Relaxed structures from a DFT study of TiCpCl3 adsorbed on Si-terminated C54-TiSi2(111) precovered with 7.3 CH3 per nm²

They can include metastable forms and reference structures, such as a clean host or a free molecule. Learned potentials proposed many of the starting structures, and made any amorphous part.

A slab (C15Cl3H35Si48Ti25), relaxed in rev-vdW-DF2 with the first 30 atoms held:
126
Lattice="11.8869 0 0 -3.2621 11.4608 0 0 0 27.5" pbc="T T F"
Si 0.07 2.651 6
Si 6.014 2.651 6
Si 2.945 6.471 6
Si 8.889 6.471 6
Si -0.123 10.292 6
Si 5.82 10.292 6
Si 3.042 1.896 6.934
Si 8.986 1.896 6.934
Si -0.026 5.716 6.934
Si 5.917 5.716 6.934
Si 2.849 9.536 6.934
Si 8.792 9.536 6.934
Ti 5.072 0.384 7.256
Ti 11.016 0.384 7.256
Ti 2.004 4.204 7.256
Ti 7.947 4.204 7.256
Ti -1.065 8.024 7.256
Ti 4.879 8.024 7.256
Ti -0.968 3.448 8.19
Ti 4.975 3.448 8.19
Ti 1.907 7.269 8.19
Ti 7.85 7.269 8.19
Ti -1.162 11.089 8.19
Ti 4.782 11.089 8.19
Si 1.062 1.936 8.512
Si 7.005 1.936 8.512
Si 3.937 5.757 8.512
Si 9.88 5.757 8.512
Si 0.868 9.577 8.512
Si 6.812 9.577 8.512
Si 0.9 5.035 9.444
Si 6.853 5.03 9.433
Si 3.827 8.851 9.439
Si 4.008 1.2 9.469
Si 9.928 1.208 9.455
Si -2.122 8.839 9.475
Si 2.905 3.454 9.728
Si 8.86 3.458 9.738
Si -0.126 7.291 9.747
Si 5.804 7.274 9.675
Si 2.752 11.069 9.729
Si 8.666 11.067 9.676
Si -0.057 2.715 10.546
Si 5.92 2.716 10.54
Si 2.817 6.469 10.512
Si 8.776 6.489 10.537
Si 5.741 10.339 10.722
Si -0.174 10.371 10.724
Ti 1.954 1.202 11.055
Ti 7.899 1.187 11.091
Ti 4.893 4.983 11.097
Ti 7.732 8.738 11.105
Ti 1.842 8.782 11.121
Ti -1.066 5.018 11.171
Ti 10.925 0.438 11.814
Ti 4.798 8.04 11.828
Ti 4.987 0.364 11.918
Ti 1.875 4.186 11.944
Ti 7.846 4.204 11.944
Ti -1.085 8.092 11.999
Si -2.274 10.371 11.984
Si 6.771 6.492 12.172
Si 3.892 2.7 12.333
Si 0.815 6.496 12.259
Si 3.785 10.341 12.268
Si 9.838 2.675 12.387
Si 3.147 6.436 12.832
Si 0.344 2.362 13.049
Si 6.273 2.425 13.044
Si 9.021 6.439 13.037
H 9.672 0.299 13.52
Si 0.878 9.49 13.612
Si 5.743 9.315 13.758
H 4.512 0.697 13.922
H -1.683 8.373 13.9
H 2.806 0.185 14.032
C 3.28 3.416 14.059
C 9.25 3.356 14.118
H 2.338 4.02 14.107
H 8.325 3.983 14.129
C 6.676 10.912 14.204
C 0.576 11.31 14.194
H 7.766 10.748 14.261
C -0.759 8.767 14.401
H 4.059 4.057 14.494
H 10.044 3.967 14.57
H 3.086 2.561 14.725
H 9.018 2.499 14.769
H 2.434 7.929 14.928
C 0.404 2.05 14.957
C 6.325 2.247 14.979
C 8.897 6.5 14.971
C 2.079 8.965 14.995
H -1.179 9.585 15.01
H 2.955 9.63 14.977
H -0.428 7.96 15.071
H 1.158 1.275 15.175
H 7.013 1.426 15.242
H 6.351 11.282 15.193
H 11.318 1.683 15.315
H 8.07 5.86 15.313
H 8.69 7.531 15.295
H 0.76 11.229 15.28
H 5.335 2 15.389
H 9.834 6.174 15.448
H 5.127 7.5 15.416
H 0.664 2.968 15.502
H 6.671 3.171 15.466
C 5.605 8.486 15.463
Cl 0.692 5.634 15.872
H 6.615 8.368 15.892
H 1.569 9.09 15.964
H 5.025 9.122 16.153
Cl 3.976 5.451 17.077
H 1.998 2.542 17.555
H -0.476 3.591 17.732
Ti 1.855 5.56 17.812
C 1.66 3.256 18.302
C 0.357 3.812 18.393
Cl 1.633 7.649 18.602
C 2.458 3.842 19.321
H 3.514 3.652 19.489
C 0.354 4.752 19.452
H -0.478 5.389 19.741
C 1.655 4.769 20.028
H 1.984 5.419 20.834

A slab (C15Cl3H35Si48Ti25, net moment 0.2 μB), relaxed in rev-vdW-DF2 with the first 30 atoms held:
126
Lattice="11.8869 0 0 -3.2621 11.4608 0 0 0 27.5" pbc="T T F"
Si 0.07 2.651 6
Si 6.014 2.651 6
Si 2.945 6.471 6
Si 8.889 6.471 6
Si -0.123 10.292 6
Si 5.82 10.292 6
Si 3.042 1.896 6.934
Si 8.986 1.896 6.934
Si -0.026 5.716 6.934
Si 5.917 5.716 6.934
Si 2.849 9.536 6.934
Si 8.792 9.536 6.934
Ti 5.072 0.384 7.256
Ti 11.016 0.384 7.256
Ti 2.004 4.204 7.256
Ti 7.947 4.204 7.256
Ti -1.065 8.024 7.256
Ti 4.879 8.024 7.256
Ti -0.968 3.448 8.19
Ti 4.975 3.448 8.19
Ti 1.907 7.269 8.19
Ti 7.85 7.269 8.19
Ti -1.162 11.089 8.19
Ti 4.782 11.089 8.19
Si 1.062 1.936 8.512
Si 7.005 1.936 8.512
Si 3.937 5.757 8.512
Si 9.88 5.757 8.512
Si 0.868 9.577 8.512
Si 6.812 9.577 8.512
Si 3.784 8.852 9.442
Si 3.994 1.224 9.464
Si 9.9 1.199 9.469
Si 0.883 5.034 9.464
Si 6.859 5.053 9.453
Si -2.126 8.845 9.487
Si 2.907 3.459 9.711
Si 8.875 3.458 9.748
Si 5.774 7.282 9.733
Si 2.73 11.1 9.736
Si 8.661 11.081 9.685
Si -0.122 7.298 9.82
Si -0.088 2.702 10.423
Si 2.793 6.44 10.43
Si 5.94 2.695 10.531
Si 8.828 6.542 10.543
Si 5.687 10.339 10.56
Si -0.183 10.384 10.713
Ti 1.95 1.222 11.045
Ti 4.902 4.977 11.105
Ti 7.949 1.19 11.239
Ti -1.086 4.98 11.247
Ti 1.826 8.754 11.172
Ti 7.709 8.806 11.17
Ti 10.887 0.444 11.832
Ti 7.806 4.272 11.837
Ti 1.889 4.278 11.88
Ti 4.818 8.11 11.941
Ti 4.929 0.41 11.961
Ti -1.092 8.11 12.023
Si -2.291 10.412 12.009
Si 3.717 10.368 12.172
Si 3.836 2.754 12.351
Si 6.692 6.515 12.443
Si 0.134 2.63 12.693
Si 2.912 6.563 12.676
Si 9.617 2.651 12.814
Si 6.218 2.573 13.033
Si 0.509 6.249 13.005
Si 9.086 6.316 13.039
Si 5.966 10.338 13.091
H 3.417 0.516 13.625
Si 0.866 9.448 13.67
H -1.64 8.311 13.984
C 3.149 3.423 14.068
H 2.201 4.014 14.054
C 5.892 7.085 14.14
H 5.013 7.778 14.116
H 5.157 0.275 14.16
C 0.864 11.307 14.16
C -0.895 9.046 14.396
H 3.897 4.061 14.559
H -1.456 9.968 14.596
H 2.904 2.553 14.699
C 9.533 2.824 14.744
H 5.526 6.183 14.656
H 6.65 7.594 14.749
C 0.506 5.92 14.919
H 3.015 9.482 14.934
C 6.213 2.525 14.971
C 8.973 6.243 14.968
H 2.343 7.845 15.042
C 2.08 8.909 15.045
C 5.947 10.521 15.007
H 10.475 3.256 15.115
H 8.707 3.458 15.085
H -0.036 4.976 15.086
H 9.421 1.824 15.189
H 0.546 11.372 15.213
H 6.966 1.798 15.311
H 8.1 5.641 15.26
H 1.53 5.779 15.299
H 5.112 11.188 15.281
H 5.235 2.224 15.37
H 6.473 3.509 15.389
H 9.872 5.781 15.393
H 8.863 7.247 15.405
H -0.657 8.591 15.373
H 6.89 10.96 15.361
Cl 0.757 0.854 15.527
H 0.029 6.702 15.524
H 5.801 9.554 15.511
H 1.634 9.165 16.022
H 10.805 2.34 17.357
Cl 8.785 9.361 17.358
Ti 0.895 0.012 17.628
Cl -0.134 11.261 17.871
C 11.259 1.766 18.161
H 9.842 0.055 18.404
H 1.28 2.873 18.543
C 10.749 0.568 18.715
C 0.615 2.048 18.788
C 11.672 0.11 19.696
C 0.863 1.028 19.746
H 8.323 10.652 20.27
H 1.749 0.941 20.368

A slab (C15Cl3H35Si48Ti25, net moment 0.2 μB), relaxed in rev-vdW-DF2 with the first 30 atoms held:
126
Lattice="11.8869 0 0 -3.2621 11.4608 0 0 0 27.5" pbc="T T F"
Si 0.07 2.651 6
Si 6.014 2.651 6
Si 2.945 6.471 6
Si 8.889 6.471 6
Si -0.123 10.292 6
Si 5.82 10.292 6
Si 3.042 1.896 6.934
Si 8.986 1.896 6.934
Si -0.026 5.716 6.934
Si 5.917 5.716 6.934
Si 2.849 9.536 6.934
Si 8.792 9.536 6.934
Ti 5.072 0.384 7.256
Ti 11.016 0.384 7.256
Ti 2.004 4.204 7.256
Ti 7.947 4.204 7.256
Ti -1.065 8.024 7.256
Ti 4.879 8.024 7.256
Ti -0.968 3.448 8.19
Ti 4.975 3.448 8.19
Ti 1.907 7.269 8.19
Ti 7.85 7.269 8.19
Ti -1.162 11.089 8.19
Ti 4.782 11.089 8.19
Si 1.062 1.936 8.512
Si 7.005 1.936 8.512
Si 3.937 5.757 8.512
Si 9.88 5.757 8.512
Si 0.868 9.577 8.512
Si 6.812 9.577 8.512
Si 0.92 5.003 9.43
Si -2.146 8.845 9.438
Si 4.041 1.182 9.461
Si 9.956 1.188 9.45
Si 6.887 5.017 9.474
Si 3.764 8.841 9.451
Si 2.896 3.416 9.672
Si 8.887 3.43 9.739
Si -0.149 7.252 9.694
Si 5.786 7.266 9.712
Si 8.662 11.087 9.698
Si 2.777 11.108 9.821
Si -0.245 10.281 10.493
Si 5.638 10.278 10.466
Si 2.786 6.523 10.556
Si 8.785 6.581 10.585
Si 5.965 2.748 10.736
Si -0.019 2.653 10.835
Ti 2.015 1.09 11.018
Ti -1.088 5.003 11.018
Ti 7.726 8.852 11.046
Ti 4.814 5.032 11.064
Ti 1.787 8.795 11.103
Ti 7.976 1.186 11.167
Ti 10.833 0.344 11.878
Si 3.857 2.727 11.948
Ti 1.894 4.237 11.855
Ti 7.875 4.186 11.945
Ti -1.173 8.031 11.901
Ti 4.715 8.02 11.872
Ti 5.032 0.43 12.03
Si 0.881 6.53 12.186
Si -2.31 10.372 12.195
Si 6.742 6.506 12.283
Si 9.958 2.699 12.403
Si 5.633 10.412 12.742
Si 0.028 10.205 12.822
Si 9.328 6.043 12.879
Si 3.214 6.203 13.071
Si 3.246 9.91 13.052
H 1.558 2.794 13.588
Si 6.863 1.826 13.679
H 0.806 4.464 13.892
H 4.351 0.64 13.991
H 5.8 4.159 14.049
H 7.587 4.401 14.038
C 6.34 7.341 14.003
H 5.375 7.906 14.037
H -1.365 8.148 14.015
C 0.951 3.431 14.271
C 6.762 3.676 14.263
C -2.022 7.262 14.258
H 7.108 8.067 14.304
C 5.091 1.381 14.398
Si -0.731 2.603 14.534
H 4.522 2.301 14.596
H 0.435 0.383 14.759
H 6.232 6.55 14.764
H 8.999 7.684 14.786
H 8.999 1.297 14.91
C 2.966 9.534 14.919
C 3.33 5.987 14.979
H -1.407 6.68 14.962
H 2.196 8.747 14.981
C 7.937 1.101 15.077
H 7.816 0.015 15.168
H 1.521 3.512 15.211
H 3.764 4.998 15.197
H 5.34 0.921 15.37
C 11.591 0.948 15.357
H 6.859 3.583 15.358
H 9.791 4.547 15.395
H 2.322 6.024 15.419
H 3.878 9.154 15.408
H 10.726 0.297 15.548
H 3.942 6.756 15.47
H 2.601 10.389 15.503
C 10.259 3.654 15.836
Cl -0.472 10.397 15.946
H 7.64 1.56 16.036
H 0.181 1.182 16.326
H 9.476 3.083 16.355
H -0.893 3.992 16.587
H 8.561 9.462 16.554
Cl 0.363 7.13 17.03
H 9.172 6.955 17.36
C 8.975 9.176 17.518
Ti -0.542 9.064 17.767
C 9.295 7.866 17.94
C -2.527 10.077 18.548
H -2.601 11.161 18.504
Cl 1.055 9.931 19.072
C -2.007 7.95 19.234
C -1.981 9.317 19.614
H -1.611 7.117 19.809
H -1.567 9.715 20.535

A slab (C10H30Si48Ti24), relaxed in rev-vdW-DF2 with the first 30 atoms held:
112
Lattice="11.8869 0 0 -3.2621 11.4608 0 0 0 27.5" pbc="T T F"
Si 0.07 2.651 6
Si 6.014 2.651 6
Si 2.945 6.471 6
Si 8.889 6.471 6
Si -0.123 10.292 6
Si 5.82 10.292 6
Si 3.042 1.896 6.934
Si 8.986 1.896 6.934
Si -0.026 5.716 6.934
Si 5.917 5.716 6.934
Si 2.849 9.536 6.934
Si 8.792 9.536 6.934
Ti 5.072 0.384 7.256
Ti 11.016 0.384 7.256
Ti 2.004 4.204 7.256
Ti 7.947 4.204 7.256
Ti -1.065 8.024 7.256
Ti 4.879 8.024 7.256
Ti -0.968 3.448 8.19
Ti 4.975 3.448 8.19
Ti 1.907 7.269 8.19
Ti 7.85 7.269 8.19
Ti -1.162 11.089 8.19
Ti 4.782 11.089 8.19
Si 1.062 1.936 8.512
Si 7.005 1.936 8.512
Si 3.937 5.757 8.512
Si 9.88 5.757 8.512
Si 0.868 9.577 8.512
Si 6.812 9.577 8.512
Si 9.954 1.189 9.449
Si 0.916 5.004 9.43
Si -2.145 8.847 9.439
Si 4.043 1.183 9.461
Si 6.884 5.018 9.475
Si 3.763 8.841 9.45
Si 2.896 3.417 9.67
Si 8.885 3.431 9.738
Si -0.15 7.253 9.693
Si 5.786 7.268 9.714
Si 8.66 11.088 9.697
Si 2.776 11.107 9.819
Si -0.24 10.28 10.498
Si 5.638 10.277 10.467
Si 2.785 6.521 10.552
Si 8.785 6.578 10.582
Si 5.968 2.753 10.738
Si -0.019 2.654 10.831
Ti 2.015 1.093 11.017
Ti -1.092 5.005 11.024
Ti 7.727 8.85 11.049
Ti 4.812 5.035 11.07
Ti 1.785 8.791 11.099
Ti 7.974 1.186 11.164
Ti 10.825 0.345 11.875
Si 3.858 2.73 11.944
Ti 1.894 4.239 11.851
Ti 7.883 4.195 11.943
Ti -1.173 8.037 11.897
Ti 4.713 8.018 11.875
Ti 5.037 0.436 12.023
Si 0.868 6.526 12.178
Si -2.322 10.373 12.192
Si 6.742 6.51 12.293
Si 9.956 2.697 12.393
Si 5.622 10.413 12.743
Si 0.018 10.226 12.822
Si 9.319 6.068 12.886
Si 3.236 9.916 13.04
Si 3.192 6.221 13.069
H 1.582 2.791 13.578
Si 6.878 1.827 13.677
H 0.795 4.442 13.883
H 4.364 0.657 14.004
H 7.617 4.396 14.045
C 6.322 7.333 14.015
H 5.363 7.908 14.041
H -1.364 8.139 14.042
H 5.828 4.163 14.057
C 0.958 3.412 14.261
C 6.788 3.675 14.27
C -2.005 7.248 14.299
H 7.094 8.046 14.334
C 5.101 1.405 14.403
Si -0.708 2.549 14.509
H 4.536 2.331 14.581
H 0.609 0.433 14.793
H 6.197 6.534 14.765
H 9.009 1.241 14.913
H 9.029 7.656 14.859
H 2.127 8.769 14.941
C 2.908 9.547 14.906
C 3.257 6.032 14.989
H -1.376 6.647 14.972
C 7.94 1.082 15.077
H 7.786 0.001 15.171
H 1.522 3.498 15.204
H 3.638 5.027 15.235
H 10.826 0.145 15.331
C -0.25 0.886 15.312
H 5.353 0.966 15.384
H 6.885 3.581 15.365
H 9.896 4.522 15.419
H 2.241 6.12 15.404
H 3.798 9.158 15.424
H 3.897 6.779 15.479
H 2.539 10.414 15.471
C 10.287 3.581 15.831
H 7.658 1.552 16.035
H 9.449 3.041 16.292
H 0.049 1.09 16.355
H -0.877 3.827 16.627
